Relaxed structures from a DFT study of these cases:
- an S vacancy with added 2 F near the interface of amorphous SiO2 on monolayer MoS2
- an S vacancy near the interface of amorphous SiO2 on monolayer MoS2

They can include metastable forms and reference structures, such as a clean host or a free molecule. Learned potentials proposed many of the starting structures, and made any amorphous part.

A periodic cell (F2H8Mo16O86S31Si41, charge -1, net moment 1 μB), relaxed in r2SCAN+rVV10:
184
Lattice="12.6898 0 0 0 10.9897 0 0 0 22.2049" pbc="T T T"
S 0.741 0.071 1.485
S 3.923 0.115 1.495
S 7.118 0.135 1.484
S 10.273 0.12 1.484
S 8.715 2.846 1.523
S 11.899 2.834 1.535
S 5.546 2.857 1.528
S 7.113 5.564 1.523
S 10.326 5.553 1.534
S 2.361 8.31 1.51
S 5.545 8.332 1.468
S 8.711 8.344 1.481
S 11.849 8.31 1.485
S 0.834 5.555 1.623
S 3.9 5.556 1.619
S 2.366 2.928 1.739
Mo 7.139 7.425 3.035
Mo 10.276 7.412 3.05
Mo 2.322 10.134 3.041
Mo 11.834 10.143 3.034
Mo 5.545 10.169 3.017
Mo 8.693 10.177 3.032
Mo 0.721 1.821 3.089
Mo 4.039 1.919 3.098
Mo 10.297 1.937 3.081
Mo 7.125 1.953 3.084
Mo 5.549 4.679 3.123
Mo 8.716 4.667 3.079
Mo 11.886 4.666 3.127
Mo 0.743 7.449 3.076
Mo 3.977 7.453 3.064
Mo 2.373 4.784 3.345
F 2.334 2.029 4.343
S 3.98 0.043 4.58
S 7.113 0.092 4.597
S 10.26 0.078 4.59
S 8.717 2.842 4.646
S 11.911 2.825 4.648
S 7.154 5.617 4.634
S 10.273 5.597 4.638
S 8.698 8.349 4.596
S 11.824 8.349 4.613
S 2.36 8.353 4.619
S 5.579 8.367 4.577
S 0.706 10.982 4.612
S 5.541 2.857 4.691
S 0.66 5.736 4.697
S 4.078 5.749 4.689
F 2.386 3.986 5.202
H 4.958 8.958 6.644
H 11.661 6.566 7.022
O 11.114 1.335 7.149
O 4.645 9.483 7.394
H 10.871 0.467 7.488
O 10.996 3.928 7.685
H 10.284 8.334 7.702
O 11.056 6.607 7.774
O 9.763 9.15 7.792
O 0.651 2.684 7.929
Si 11.711 2.524 8.047
O 7.24 9.844 8.021
Si 5.693 10.062 8.46
Si 10.86 5.234 8.634
O 5.331 0.626 8.733
Si 8.463 9.064 8.745
O 3.132 2.11 8.886
O 8.061 7.539 9.108
Si 1.575 2.305 9.211
O 9.371 5.277 9.265
Si 4.597 1.81 9.521
O 5.541 3.111 9.456
O 6.647 5.394 9.496
O 11.42 2.22 9.642
O 0.956 0.891 9.795
O 12.012 5.118 9.767
Si 8.071 6.094 9.795
O 5.566 9.277 9.872
O 8.76 9.788 10.163
Si 5.566 4.491 10.284
O 4.079 5.108 10.272
O 1.339 3.445 10.366
O 11.225 10.722 10.436
Si 12.169 1.048 10.472
O 1.67 6.042 10.457
Si 0.603 4.849 10.702
O 3.716 7.626 10.72
O 9.143 1.207 11.148
O 4.445 1.534 11.117
Si 3.16 6.17 11.053
Si 4.562 8.926 11.063
Si 9.726 10.673 11.065
O 3.497 10.122 11.303
O 8.142 6.064 11.419
O 5.9 4.346 11.876
O 12.456 1.449 12.021
O 10.588 5.966 12.004
Si 3.778 0.489 12.143
O 9.169 3.645 12.189
O 0.205 4.961 12.294
O 7.006 2.114 12.413
Si 8.631 2.126 12.379
Si 9.172 5.271 12.366
O 5.475 8.723 12.396
O 0.775 10.053 12.521
O 9.766 10.077 12.582
O 2.393 1.125 12.676
O 3.148 5.934 12.671
O 12.569 7.583 12.758
Si 0.867 0.647 12.895
Si 11.917 6.111 12.909
Si 6.085 3.275 13.063
O 4.795 0.068 13.342
Si 0.727 8.75 13.471
O 7.329 10.321 13.525
Si 5.808 9.805 13.56
O 9.088 1.328 13.737
O 4.682 2.764 13.706
O 2.247 8.207 13.708
Si 8.878 10.694 13.804
O 8.897 5.575 13.92
Si 2.81 6.718 14.046
O 6.907 3.874 14.337
O 0.48 0.854 14.442
O 11.437 5.983 14.457
O 1.631 5.998 14.925
O 4.175 6.817 14.927
O 0.085 9.255 14.889
O 5.578 9.086 14.979
Si 9.93 6.031 15.072
Si 4.087 2.826 15.22
O 2.848 3.829 15.231
O 9.363 10.084 15.2
O 9.345 7.467 15.529
Si 0.299 10.71 15.584
O 3.581 1.379 15.723
Si 6.797 3.645 15.939
Si 4.85 7.949 15.864
Si 1.836 4.805 16.012
O 5.224 3.391 16.237
O 9.948 4.988 16.306
Si 9.262 8.891 16.282
O 7.636 2.33 16.41
O 11.775 0.204 16.489
O 0.537 3.928 16.478
O 1.654 10.684 16.459
O 3.693 8.676 16.731
O 7.392 4.893 16.792
O 5.954 7.375 16.923
Si 2.699 0.821 16.958
O 7.878 9.118 17.12
O 10.545 8.912 17.241
O 2.477 5.415 17.374
Si 8.868 4.902 17.512
O 9.629 1.094 17.604
O 1.914 2.029 17.683
Si 8.391 2.088 17.84
Si 11.188 0.809 17.861
Si 0.637 3.028 17.853
O 3.675 0.072 18
Si 6.695 8.387 17.981
Si 3.878 9.458 18.144
O 11.999 2.178 18.193
O 8.987 3.52 18.337
O 9.171 6.157 18.451
O 5.467 9.314 18.551
O 0.008 8.484 18.669
Si 11.183 9.062 18.719
H 6.83 0.779 18.826
O 7.372 1.558 18.972
Si 2.132 5.227 18.97
O 11.297 10.667 19.023
O 0.999 4.049 19.055
O 2.737 8.88 19.122
O 7.429 7.805 19.295
O 1.563 6.594 19.571
Si 1.327 8.19 19.59
Si 8.908 7.206 19.661
O 10.136 8.282 19.692
H 3.791 3.962 19.818
O 3.461 4.863 19.809
O 0.904 8.767 21.024
O 8.89 6.498 21.095
H 8.083 6.152 21.49
H 1.506 8.673 21.779

A periodic cell (F2H8Mo16O86S31Si41, charge -1, net moment 1 μB), relaxed in r2SCAN+rVV10:
184
Lattice="12.6898 0 0 0 10.9897 0 0 0 22.2049" pbc="T T T"
S 0.745 0.071 1.485
S 3.927 0.114 1.496
S 7.122 0.135 1.485
S 10.276 0.12 1.484
S 8.719 2.846 1.524
S 11.903 2.834 1.535
S 5.55 2.856 1.529
S 7.117 5.563 1.524
S 10.33 5.552 1.534
S 2.365 8.31 1.51
S 5.548 8.331 1.469
S 8.714 8.343 1.482
S 11.852 8.309 1.486
S 0.838 5.555 1.623
S 3.903 5.555 1.62
S 2.369 2.927 1.739
Mo 7.142 7.424 3.036
Mo 10.279 7.411 3.05
Mo 2.326 10.134 3.041
Mo 11.837 10.143 3.034
Mo 5.548 10.168 3.017
Mo 8.697 10.176 3.032
Mo 0.724 1.82 3.089
Mo 4.043 1.917 3.098
Mo 10.3 1.936 3.082
Mo 7.128 1.952 3.085
Mo 5.552 4.679 3.124
Mo 8.72 4.667 3.079
Mo 11.89 4.666 3.127
Mo 0.747 7.449 3.076
Mo 3.979 7.452 3.065
Mo 2.376 4.783 3.346
F 2.338 2.028 4.344
S 3.984 0.041 4.58
S 7.116 0.092 4.597
S 10.263 0.077 4.59
S 8.721 2.842 4.646
S 11.915 2.824 4.648
S 7.158 5.616 4.634
S 10.276 5.597 4.638
S 8.702 8.348 4.596
S 11.827 8.348 4.614
S 2.363 8.353 4.619
S 5.582 8.366 4.577
S 0.709 10.981 4.613
S 5.544 2.856 4.691
S 0.663 5.736 4.698
S 4.081 5.748 4.689
F 2.39 3.986 5.202
H 4.961 8.955 6.645
H 11.653 6.562 7.017
O 11.128 1.331 7.147
O 4.646 9.472 7.399
H 10.856 0.475 7.492
O 10.996 3.928 7.685
H 10.286 8.335 7.705
O 11.057 6.607 7.775
O 9.762 9.149 7.792
O 0.653 2.69 7.931
Si 11.713 2.525 8.046
O 7.241 9.845 8.022
Si 5.693 10.061 8.461
Si 10.859 5.234 8.634
O 5.328 0.626 8.728
Si 8.463 9.063 8.746
O 3.132 2.113 8.886
O 8.059 7.538 9.107
Si 1.576 2.307 9.211
O 9.37 5.277 9.265
Si 4.597 1.809 9.52
O 5.542 3.11 9.456
O 6.646 5.393 9.495
O 11.418 2.219 9.64
O 0.956 0.892 9.794
O 12.011 5.118 9.768
Si 8.07 6.093 9.794
O 5.569 9.284 9.878
O 8.761 9.786 10.164
Si 5.565 4.489 10.284
O 4.078 5.105 10.272
O 1.338 3.446 10.368
O 11.226 10.721 10.436
Si 12.169 1.048 10.471
O 1.67 6.043 10.457
Si 0.602 4.851 10.703
O 3.719 7.624 10.714
O 9.142 1.205 11.147
O 4.446 1.53 11.114
Si 3.161 6.17 11.052
Si 4.562 8.925 11.063
Si 9.727 10.672 11.066
O 3.494 10.118 11.305
O 8.141 6.064 11.418
O 5.899 4.345 11.876
O 12.456 1.45 12.02
O 10.587 5.966 12.004
Si 3.777 0.487 12.142
O 9.168 3.644 12.188
O 0.204 4.964 12.295
O 7.006 2.113 12.412
Si 8.63 2.125 12.378
Si 9.171 5.27 12.366
O 5.472 8.72 12.398
O 0.772 10.054 12.52
O 9.768 10.077 12.583
O 2.393 1.125 12.674
O 3.148 5.938 12.67
O 12.567 7.585 12.759
Si 0.867 0.648 12.894
Si 11.915 6.112 12.91
Si 6.084 3.273 13.062
O 4.795 0.067 13.341
Si 0.725 8.751 13.472
O 7.328 10.32 13.522
Si 5.807 9.804 13.56
O 9.086 1.327 13.737
O 4.681 2.762 13.704
O 2.245 8.209 13.708
Si 8.877 10.693 13.803
O 8.895 5.574 13.92
Si 2.809 6.721 14.045
O 6.905 3.872 14.337
O 0.482 0.856 14.441
O 11.434 5.983 14.458
O 1.631 6 14.925
O 4.174 6.82 14.928
O 0.084 9.258 14.889
O 5.579 9.088 14.981
Si 9.927 6.03 15.072
Si 4.084 2.825 15.217
O 2.846 3.829 15.226
O 9.36 10.084 15.201
O 9.341 7.467 15.528
Si 0.296 10.713 15.583
O 3.575 1.379 15.72
Si 6.794 3.643 15.939
Si 4.849 7.951 15.865
Si 1.836 4.805 16.009
O 5.22 3.388 16.236
O 9.944 4.989 16.306
Si 9.26 8.89 16.282
O 7.634 2.329 16.412
O 11.767 0.208 16.483
O 0.535 3.929 16.474
O 1.647 10.688 16.466
O 3.691 8.679 16.731
O 7.388 4.893 16.791
O 5.952 7.377 16.925
Si 2.695 0.824 16.959
O 7.878 9.118 17.123
O 10.545 8.911 17.238
O 2.478 5.411 17.372
Si 8.864 4.904 17.511
O 9.625 1.094 17.609
O 1.914 2.035 17.684
Si 8.387 2.089 17.842
Si 11.185 0.81 17.858
Si 0.634 3.03 17.851
O 3.673 0.076 17.999
Si 6.693 8.389 17.983
Si 3.876 9.462 18.144
O 11.997 2.178 18.19
O 8.983 3.522 18.338
O 9.164 6.159 18.449
O 5.465 9.318 18.551
O 0.008 8.481 18.668
Si 11.184 9.061 18.717
H 6.828 0.78 18.83
O 7.366 1.562 18.974
Si 2.131 5.226 18.968
O 11.299 10.666 19.019
O 0.991 4.054 19.052
O 2.736 8.884 19.122
O 7.427 7.808 19.298
O 1.569 6.596 19.57
Si 1.328 8.191 19.589
Si 8.906 7.208 19.661
O 10.135 8.283 19.689
H 3.796 3.959 19.799
O 3.457 4.855 19.809
O 0.902 8.765 21.023
O 8.891 6.5 21.094
H 8.084 6.154 21.491
H 1.504 8.672 21.778

A periodic cell (F2H8Mo16O86S31Si41, charge -1, net moment 1 μB), relaxed in r2SCAN+rVV10:
184
Lattice="12.6898 0 0 0 10.9897 0 0 0 22.2049" pbc="T T T"
S 10.229 0.022 1.535
S 8.632 2.777 1.542
S 11.778 2.794 1.479
S 0.717 10.966 1.498
S 7.057 0.043 1.551
S 3.887 0.075 1.564
S 2.301 2.771 1.56
S 5.46 2.757 1.567
S 0.765 5.534 1.563
S 3.877 5.532 1.558
S 7.062 5.521 1.551
S 10.25 5.522 1.555
S 11.829 8.243 1.559
S 2.323 8.286 1.608
S 5.472 8.282 1.559
S 8.656 8.278 1.555
Mo 0.653 1.821 2.973
Mo 3.882 1.874 3.138
Mo 7.065 1.867 3.119
Mo 10.232 1.868 3.081
Mo 2.334 4.603 3.115
Mo 5.467 4.605 3.108
Mo 8.656 4.601 3.103
Mo 11.847 4.604 3.09
Mo 0.728 7.35 3.135
Mo 3.903 7.354 3.13
Mo 7.073 7.359 3.102
Mo 10.239 7.351 3.111
Mo 5.458 10.133 3.094
Mo 8.644 10.104 3.1
Mo 11.826 10.092 3.084
Mo 2.32 10.15 3.137
F 2.542 2.946 4.405
S 10.237 0.029 4.629
S 0.718 0.092 4.637
S 11.879 2.768 4.603
S 5.489 8.293 4.649
S 7.052 0.034 4.668
S 3.835 0.104 4.739
S 5.473 2.78 4.679
S 8.668 2.775 4.665
S 0.736 5.489 4.675
S 3.897 5.517 4.678
S 7.067 5.522 4.657
S 10.252 5.51 4.65
S 2.316 8.296 4.685
S 8.649 8.273 4.662
S 11.825 8.279 4.674
F 2.616 0.98 6.253
H 4.951 8.891 6.709
H 11.694 6.656 7.043
O 11.028 1.426 7.163
H 11.052 0.494 7.4
O 4.64 9.39 7.476
O 10.988 3.987 7.677
H 10.261 8.32 7.685
O 9.746 9.144 7.75
O 11.04 6.662 7.752
O 0.639 2.75 7.898
Si 11.705 2.586 8.046
O 7.236 9.873 8.006
Si 5.692 10.084 8.465
Si 10.863 5.293 8.625
O 5.316 0.655 8.657
Si 8.463 9.097 8.725
O 3.156 2.213 8.884
O 8.043 7.582 9.121
Si 1.591 2.351 9.154
O 9.38 5.336 9.264
Si 4.608 1.831 9.48
O 5.588 3.113 9.453
O 6.657 5.418 9.491
O 11.439 2.285 9.644
O 12.034 5.197 9.739
O 0.972 0.942 9.752
Si 8.07 6.135 9.799
O 5.615 9.385 9.928
O 8.793 9.833 10.129
O 1.337 3.49 10.321
Si 5.586 4.495 10.273
O 4.091 5.093 10.258
O 1.703 6.086 10.436
O 11.254 10.775 10.417
Si 12.198 1.103 10.452
Si 0.625 4.897 10.669
O 3.806 7.621 10.671
Si 3.198 6.189 11.026
Si 9.754 10.714 11.039
O 9.162 1.243 11.132
O 4.466 1.505 11.069
Si 4.595 8.942 11.073
O 3.489 10.097 11.334
O 8.145 6.094 11.423
O 5.92 4.365 11.867
O 12.493 1.492 12.003
O 10.595 5.99 11.994
Si 3.796 0.491 12.12
O 9.178 3.673 12.185
O 0.225 5.004 12.262
O 7.024 2.131 12.409
Si 8.648 2.15 12.369
Si 9.181 5.298 12.362
O 5.488 8.724 12.419
O 0.782 10.085 12.505
O 3.179 5.974 12.647
O 9.787 10.106 12.553
O 2.422 1.144 12.662
O 12.57 7.617 12.744
Si 0.892 0.678 12.877
Si 11.931 6.138 12.889
Si 6.106 3.295 13.053
O 4.828 0.096 13.318
Si 0.736 8.781 13.453
O 7.354 10.328 13.527
Si 5.827 9.828 13.56
O 9.108 1.347 13.724
O 4.703 2.785 13.694
O 2.254 8.235 13.69
Si 8.904 10.712 13.784
O 8.914 5.601 13.919
Si 2.828 6.75 14.021
O 6.925 3.9 14.327
O 0.505 0.885 14.426
O 11.459 5.997 14.441
O 1.652 6.017 14.895
O 4.188 6.855 14.913
O 0.099 9.286 14.874
O 5.576 9.138 14.993
Si 9.956 6.051 15.063
Si 4.107 2.846 15.204
O 2.862 3.841 15.211
O 9.403 10.102 15.179
O 9.38 7.488 15.526
Si 0.319 10.741 15.565
O 3.61 1.398 15.715
Si 6.814 3.672 15.928
Si 4.858 7.981 15.859
Si 1.853 4.826 15.981
O 5.239 3.419 16.226
O 9.972 5.011 16.301
Si 9.295 8.917 16.268
O 7.651 2.356 16.4
O 1.673 10.708 16.444
O 11.798 0.237 16.475
O 0.553 3.954 16.456
O 3.698 8.685 16.743
O 7.412 4.918 16.785
Si 2.718 0.843 16.944
O 5.973 7.406 16.908
O 7.908 9.145 17.102
O 10.576 8.94 17.233
O 2.499 5.438 17.342
Si 8.888 4.926 17.503
O 9.649 1.12 17.591
O 1.931 2.055 17.663
Si 11.209 0.839 17.846
Si 8.409 2.111 17.827
Si 0.656 3.056 17.831
O 3.687 0.096 17.994
Si 6.718 8.419 17.96
Si 3.896 9.483 18.144
O 12.017 2.209 18.18
O 9.002 3.542 18.33
O 9.191 6.175 18.452
O 5.491 9.347 18.535
O 0.035 8.517 18.688
Si 11.208 9.093 18.713
H 6.844 0.802 18.799
Si 2.161 5.252 18.937
O 7.389 1.577 18.957
O 1.022 4.08 19.03
O 11.319 10.699 19.012
O 2.763 8.914 19.141
O 7.45 7.836 19.276
H 3.91 4.028 19.64
O 1.599 6.614 19.555
Si 8.927 7.238 19.648
Si 1.357 8.209 19.599
O 10.156 8.312 19.682
O 3.494 4.883 19.771
O 8.899 6.548 21.093
O 0.937 8.747 21.05
H 8.089 6.183 21.464
H 1.537 8.641 21.804

A periodic cell (F2H8Mo16O86S31Si41, charge -1, net moment 1 μB), relaxed in r2SCAN+rVV10:
184
Lattice="12.6898 0 0 0 10.9897 0 0 0 22.2049" pbc="T T T"
S 1.719 5.459 1.524
S 11.161 5.451 1.515
S 3.25 2.644 1.599
S 9.616 2.637 1.59
S 0.092 2.685 1.57
S 6.431 2.661 1.614
S 4.848 5.413 1.603
S 8.014 5.407 1.59
S 0.093 8.177 1.573
S 3.291 8.177 1.608
S 6.427 8.17 1.605
S 9.591 8.189 1.578
S 1.698 10.931 1.584
S 4.846 10.916 1.613
S 8.005 10.919 1.606
S 11.172 10.927 1.571
Mo 0.088 4.581 3.001
Mo 1.654 1.743 3.138
Mo 11.214 1.742 3.128
Mo 3.246 4.492 3.139
Mo 9.628 4.488 3.123
Mo 8.03 7.248 3.139
Mo 1.687 7.256 3.129
Mo 11.181 7.254 3.111
Mo 0.087 10.014 3.121
Mo 9.601 9.995 3.146
Mo 4.837 1.754 3.169
Mo 8.031 1.754 3.167
Mo 6.433 4.497 3.158
Mo 4.846 7.244 3.164
Mo 3.259 10 3.166
Mo 6.43 10.002 3.169
F 0.093 2.416 4.415
S 11.233 5.39 4.647
S 3.212 2.671 4.706
S 6.436 2.671 4.722
S 9.663 2.672 4.698
S 1.625 5.385 4.664
S 4.832 5.401 4.71
S 8.046 5.407 4.692
S 6.449 8.149 4.702
S 0.081 8.173 4.673
S 3.25 8.158 4.719
S 9.616 8.153 4.697
S 1.652 10.923 4.705
S 4.839 10.92 4.725
S 8.026 10.912 4.722
S 11.19 10.912 4.675
O 11.986 1.593 6.95
H 5.745 8.628 6.997
H 12.2 0.622 7.12
F 12.498 10.205 7.405
O 5.479 9.426 7.463
O 11.853 4.096 7.643
H 11.538 9.616 7.592
O 11.964 6.711 7.707
H 11.413 7.539 7.739
O 10.579 8.928 7.739
Si 12.561 2.684 7.95
O 1.52 2.842 7.878
O 8.075 9.868 7.992
Si 6.549 10.102 8.469
O 6.116 0.669 8.59
Si 11.707 5.41 8.585
Si 9.326 9.069 8.69
O 3.972 2.22 8.815
O 8.776 7.603 9.145
Si 2.415 2.421 9.163
O 10.209 5.374 9.244
Si 5.419 1.837 9.445
O 6.398 3.112 9.428
O 12.264 2.288 9.531
O 7.485 5.4 9.46
O 1.813 0.996 9.726
O 0.162 5.231 9.74
Si 8.89 6.143 9.779
O 6.456 9.457 9.952
O 9.638 9.839 10.088
Si 6.405 4.501 10.243
O 4.908 5.1 10.222
O 2.189 3.55 10.329
Si 0.318 1.128 10.374
O 2.536 6.14 10.414
O 12.083 10.794 10.416
Si 1.446 4.958 10.65
O 4.684 7.628 10.614
O 5.255 1.495 11.023
Si 4.035 6.215 10.987
Si 10.578 10.722 11.009
O 9.974 1.25 11.11
Si 5.424 8.961 11.065
O 4.287 10.089 11.327
O 8.946 6.086 11.409
O 6.724 4.374 11.839
O 0.61 1.545 11.931
O 11.405 6.004 11.981
Si 4.587 0.496 12.092
O 9.996 3.679 12.175
Si 9.464 2.159 12.344
O 1.062 5.063 12.251
Si 9.994 5.304 12.341
O 7.837 2.145 12.39
O 6.289 8.738 12.428
O 1.574 10.129 12.465
O 10.585 10.115 12.53
O 3.222 1.167 12.633
O 4.02 6.019 12.613
O 0.664 7.666 12.715
Si 1.678 0.726 12.821
Si 0.05 6.177 12.866
Si 6.921 3.313 13.027
O 5.63 0.126 13.289
Si 1.532 8.825 13.409
O 8.154 10.346 13.527
O 3.05 8.27 13.643
Si 6.624 9.859 13.554
O 9.916 1.358 13.705
O 5.516 2.813 13.674
Si 9.71 10.725 13.759
O 9.733 5.607 13.904
Si 3.634 6.791 13.977
O 7.737 3.929 14.3
O 1.283 0.935 14.372
O 12.276 6.039 14.425
O 2.457 6.049 14.844
O 0.907 9.331 14.837
O 4.979 6.901 14.893
Si 10.771 6.074 15.041
O 6.351 9.195 14.997
Si 4.921 2.888 15.181
O 3.672 3.878 15.191
O 10.21 10.12 15.159
O 10.177 7.504 15.512
Si 1.12 10.791 15.514
O 4.433 1.44 15.701
Si 5.642 8.02 15.847
Si 7.624 3.716 15.899
Si 2.653 4.868 15.939
O 6.048 3.474 16.203
Si 10.097 8.936 16.244
O 10.795 5.044 16.29
O 12.603 0.27 16.442
O 8.451 2.396 16.382
O 1.356 3.99 16.416
O 2.477 10.764 16.392
O 4.479 8.704 16.747
O 8.228 4.96 16.756
Si 3.523 0.885 16.913
O 6.762 7.441 16.89
O 8.714 9.167 17.09
O 11.383 8.958 17.212
O 3.28 5.498 17.303
Si 9.701 4.963 17.48
O 10.454 1.162 17.56
O 2.738 2.098 17.636
Si 12.014 0.878 17.807
Si 9.213 2.15 17.802
Si 1.46 3.096 17.793
Si 7.511 8.452 17.939
O 4.478 0.13 17.973
O 0.134 2.246 18.146
Si 4.686 9.52 18.135
O 9.803 3.581 18.314
O 9.996 6.21 18.437
O 6.284 9.382 18.52
O 0.821 8.544 18.731
Si 12.001 9.132 18.69
H 7.636 0.848 18.757
O 8.2 1.604 18.936
Si 2.954 5.299 18.896
O 1.817 4.126 18.992
O 12.118 10.739 18.979
O 3.548 8.972 19.142
O 8.24 7.863 19.258
H 4.79 4.144 19.456
O 2.385 6.647 19.547
Si 9.722 7.277 19.625
Si 2.169 8.244 19.615
O 4.299 4.928 19.712
O 10.944 8.364 19.669
O 9.708 6.598 21.078
O 1.932 8.786 21.114
H 8.923 6.158 21.416
H 1.195 8.453 21.64

A periodic cell (F2H8Mo16O86S31Si41, charge -1, net moment 1 μB), relaxed in r2SCAN+rVV10:
184
Lattice="12.6898 0 0 0 10.9897 0 0 0 22.2049" pbc="T T T"
S 7.088 0.064 1.516
S 10.291 0.06 1.501
S 8.678 2.826 1.483
S 11.871 2.839 1.518
S 7.055 5.542 1.538
S 0.751 5.611 1.547
S 10.26 5.585 1.5
S 5.494 8.291 1.548
S 8.677 8.315 1.505
S 11.852 8.335 1.535
S 0.777 0.076 1.568
S 5.453 2.786 1.639
S 3.898 5.556 1.586
S 2.367 8.346 1.616
S 3.931 0.129 1.661
S 2.404 2.796 1.783
Mo 10.253 1.908 3.04
Mo 0.675 1.861 3.131
Mo 7.145 1.902 3.08
Mo 8.685 4.653 3.058
Mo 11.817 4.702 3.066
Mo 0.728 7.436 3.112
Mo 3.94 7.369 3.144
Mo 7.111 7.387 3.075
Mo 10.253 7.407 3.068
Mo 5.542 10.107 3.111
Mo 8.691 10.138 3.055
Mo 11.868 10.153 3.1
Mo 5.506 4.644 3.154
Mo 2.297 4.754 3.157
Mo 2.347 10.156 3.183
Mo 4.03 1.853 3.368
F 1.621 3.234 4.389
S 7.144 0.061 4.635
S 10.252 0.079 4.599
S 8.721 2.826 4.619
S 11.762 2.842 4.6
S 7.133 5.572 4.649
S 10.242 5.582 4.623
S 8.685 8.321 4.625
S 0.744 0.087 4.724
S 5.719 2.834 4.712
S 3.917 5.538 4.729
S 0.667 5.657 4.67
S 2.333 8.296 4.696
S 5.557 8.27 4.653
S 11.817 8.334 4.653
S 4.016 10.905 4.729
F 3.341 2.277 5.219
H 4.955 8.834 6.751
H 11.631 6.592 6.985
O 11.031 1.387 7.163
H 10.952 0.468 7.438
O 4.638 9.35 7.505
O 10.993 3.958 7.684
O 11.042 6.633 7.749
H 10.265 8.315 7.688
O 9.749 9.136 7.777
O 0.633 2.688 7.91
O 7.233 9.852 8.028
Si 11.692 2.549 8.05
Si 5.691 10.053 8.491
Si 10.86 5.268 8.624
O 5.29 0.622 8.667
Si 8.459 9.068 8.742
O 3.122 2.138 8.861
O 8.036 7.549 9.117
Si 1.567 2.327 9.191
O 9.377 5.306 9.267
O 5.545 3.092 9.444
Si 4.582 1.802 9.485
O 6.651 5.381 9.486
O 11.424 2.254 9.651
O 12.025 5.173 9.746
O 0.955 0.918 9.792
Si 8.063 6.101 9.796
O 5.616 9.369 9.96
O 8.779 9.793 10.154
O 1.335 3.48 10.335
Si 5.569 4.474 10.269
O 4.077 5.083 10.26
O 1.693 6.075 10.445
O 11.233 10.747 10.44
Si 12.171 1.077 10.476
Si 0.614 4.889 10.681
O 3.797 7.608 10.68
Si 3.188 6.176 11.035
O 9.142 1.214 11.146
O 4.428 1.495 11.074
Si 4.583 8.926 11.095
Si 9.732 10.683 11.063
O 3.474 10.082 11.342
O 8.131 6.066 11.42
O 5.904 4.338 11.861
O 12.463 1.477 12.024
O 10.581 5.963 11.997
Si 3.771 0.476 12.133
O 9.159 3.649 12.193
O 0.215 4.991 12.272
O 7.003 2.107 12.412
Si 8.627 2.127 12.38
Si 9.165 5.274 12.366
O 5.464 8.706 12.447
O 0.758 10.07 12.517
O 9.764 10.083 12.578
O 2.396 1.126 12.675
O 3.168 5.959 12.655
O 12.547 7.603 12.749
Si 0.866 0.662 12.896
Si 11.912 6.122 12.896
Si 6.086 3.274 13.054
O 4.809 0.085 13.325
Si 0.713 8.763 13.462
O 7.331 10.31 13.55
Si 5.803 9.816 13.584
O 9.085 1.329 13.738
O 4.68 2.769 13.692
O 2.233 8.217 13.692
Si 8.882 10.694 13.807
O 8.896 5.586 13.92
Si 2.81 6.735 14.03
O 6.907 3.881 14.325
O 0.479 0.866 14.443
O 11.44 5.982 14.447
O 1.634 6.001 14.902
O 4.169 6.844 14.922
O 0.079 9.265 14.884
O 5.541 9.135 15.017
Si 9.935 6.036 15.068
Si 4.085 2.832 15.205
O 2.836 3.822 15.207
O 9.383 10.09 15.202
O 9.361 7.475 15.528
Si 0.301 10.718 15.582
O 3.592 1.382 15.715
Si 6.792 3.659 15.928
Si 4.832 7.966 15.877
Si 1.835 4.808 15.988
O 5.216 3.41 16.221
O 9.95 4.995 16.303
Si 9.275 8.898 16.285
O 7.626 2.343 16.406
O 1.663 10.685 16.446
O 11.785 0.21 16.498
O 0.533 3.939 16.463
O 7.391 4.908 16.779
O 3.669 8.66 16.765
Si 2.702 0.826 16.947
O 5.95 7.39 16.92
O 7.886 9.124 17.115
O 2.488 5.414 17.346
O 10.555 8.917 17.251
Si 8.864 4.916 17.504
O 9.631 1.115 17.587
O 1.909 2.035 17.663
Si 8.387 2.101 17.832
Si 0.637 3.039 17.838
Si 11.186 0.825 17.86
O 3.673 0.083 17.996
Si 6.695 8.402 17.974
O 11.999 2.193 18.189
Si 3.873 9.47 18.16
O 8.976 3.534 18.333
O 9.165 6.173 18.442
O 5.468 9.332 18.546
O 0.01 8.516 18.713
Si 11.179 9.079 18.735
H 6.833 0.782 18.813
Si 2.145 5.236 18.943
O 7.374 1.561 18.964
O 1.009 4.061 19.037
O 11.278 10.687 19.029
O 2.739 8.915 19.16
O 7.423 7.82 19.291
O 1.58 6.606 19.537
Si 1.337 8.198 19.615
Si 8.899 7.217 19.656
O 10.127 8.293 19.699
H 3.82 3.98 19.769
O 3.475 4.874 19.782
O 8.867 6.498 21.084
O 0.926 8.718 21.074
H 8.051 6.173 21.477
H 1.537 8.632 21.821
